Relaxed structures: F-43m GaN(110) on Fd-3m La2Hf2O7(110)

6 cells of GaN(110) on 1 of La2Hf2O7(110), with [1-1-1] along [1-10]; the film is strained by −2.5% and −2.5% in the plane and +1.6% along its normal. The learned potential PET-MAD placed the film on the substrate, for up to three pairs of terminations. DFT then relaxed up to 6 Å on each side of the interface, with the rest of the substrate held and the rest of the film rigid, and the same atoms of each slab alone.

The strained slab of F-43m GaN(110) alone (72 Ga and 72 N atoms), relaxed in r2SCAN+rVV10:
144
Lattice="7.5917 0 0 0 10.7363 0 0 0 32" pbc="T T F"
N 2.139 0.834 7.077
N 4.67 2.623 7.077
N 7.201 4.412 7.077
N 2.139 6.202 7.077
N 4.67 7.991 7.077
N 7.201 9.781 7.077
Ga 0.332 0.705 7.313
Ga 2.863 2.495 7.313
Ga 5.394 4.284 7.313
Ga 0.332 6.073 7.313
Ga 2.863 7.863 7.313
Ga 5.394 9.652 7.313
Ga 5.279 1.762 8.699
N 7.185 1.751 8.74
N 2.124 3.54 8.74
Ga 0.218 3.551 8.699
Ga 2.748 5.341 8.699
N 4.655 5.329 8.74
Ga 5.279 7.13 8.699
N 7.185 7.119 8.74
Ga 0.218 8.92 8.699
N 2.124 8.908 8.74
Ga 2.748 10.709 8.699
N 4.654 10.697 8.74
N 2.132 0.845 10.348
N 4.663 2.634 10.347
N 7.193 4.423 10.347
N 2.132 6.213 10.348
N 4.663 8.002 10.348
N 7.194 9.791 10.348
Ga 0.217 0.869 10.367
Ga 2.748 2.659 10.367
Ga 5.278 4.448 10.367
Ga 0.217 6.237 10.367
Ga 2.747 8.027 10.367
Ga 5.278 9.816 10.367
N 7.189 1.745 11.966
Ga 5.274 1.77 11.96
N 2.128 3.535 11.966
Ga 0.213 3.559 11.96
Ga 2.743 5.348 11.96
N 4.659 5.324 11.966
Ga 5.274 7.138 11.96
N 7.189 7.113 11.966
Ga 0.213 8.927 11.96
N 2.128 8.903 11.966
Ga 2.744 10.716 11.96
N 4.659 10.692 11.966
N 2.129 0.849 13.574
Ga 0.214 0.873 13.574
N 4.66 2.639 13.574
Ga 2.745 2.663 13.574
N 7.19 4.428 13.574
Ga 5.275 4.452 13.574
Ga 0.214 6.241 13.574
N 2.129 6.217 13.574
Ga 2.745 8.031 13.574
N 4.66 8.007 13.574
Ga 5.275 9.82 13.574
N 7.19 9.796 13.574
N 7.19 1.744 15.189
Ga 5.275 1.768 15.19
N 2.129 3.533 15.189
Ga 0.214 3.557 15.19
Ga 2.745 5.347 15.19
N 4.66 5.323 15.189
Ga 5.275 7.136 15.19
N 7.19 7.112 15.189
Ga 0.214 8.925 15.19
N 2.129 8.901 15.189
Ga 2.745 10.715 15.19
N 4.66 10.691 15.189
N 2.129 0.849 16.804
Ga 0.214 0.873 16.805
N 4.66 2.639 16.804
Ga 2.745 2.663 16.805
N 7.19 4.428 16.804
Ga 5.275 4.452 16.805
Ga 0.214 6.241 16.805
N 2.129 6.217 16.804
Ga 2.745 8.031 16.805
N 4.66 8.007 16.804
Ga 5.275 9.82 16.805
N 7.19 9.796 16.804
N 7.19 1.744 18.42
Ga 5.275 1.768 18.42
N 2.129 3.533 18.42
Ga 0.214 3.557 18.42
Ga 2.745 5.347 18.42
N 4.66 5.323 18.42
Ga 5.275 7.136 18.42
N 7.19 7.112 18.42
Ga 0.214 8.925 18.42
N 2.129 8.901 18.42
Ga 2.745 10.715 18.42
N 4.66 10.691 18.42
N 2.129 0.849 20.035
Ga 0.214 0.873 20.035
N 4.66 2.639 20.035
Ga 2.745 2.663 20.035
N 7.19 4.428 20.035
Ga 5.275 4.452 20.035
Ga 0.214 6.241 20.035
N 2.129 6.217 20.035
Ga 2.745 8.031 20.035
N 4.66 8.007 20.035
Ga 5.275 9.82 20.035
N 7.19 9.796 20.035
Ga 5.281 1.76 21.627
Ga 0.22 3.55 21.627
Ga 2.75 5.339 21.627
Ga 5.281 7.129 21.627
Ga 0.22 8.918 21.627
Ga 2.75 10.707 21.627
N 7.195 1.736 21.652
N 2.134 3.525 21.652
N 4.665 5.315 21.652
N 7.195 7.104 21.652
N 2.134 8.893 21.652
N 4.665 10.683 21.652
Ga 0.219 0.862 23.298
N 2.125 0.851 23.254
N 4.656 2.64 23.254
Ga 2.75 2.652 23.298
Ga 5.281 4.441 23.298
N 7.186 4.429 23.254
Ga 0.219 6.231 23.298
N 2.125 6.219 23.254
Ga 2.75 8.02 23.298
N 4.656 8.008 23.254
Ga 5.281 9.809 23.298
N 7.186 9.798 23.254
Ga 5.396 1.596 24.674
Ga 0.335 3.385 24.674
Ga 2.865 5.175 24.674
Ga 5.396 6.964 24.674
Ga 0.335 8.754 24.674
Ga 2.865 10.543 24.674
N 7.2 1.728 24.917
N 2.139 3.518 24.917
N 4.67 5.307 24.917
N 7.2 7.096 24.917
N 2.139 8.886 24.917
N 4.67 10.675 24.917
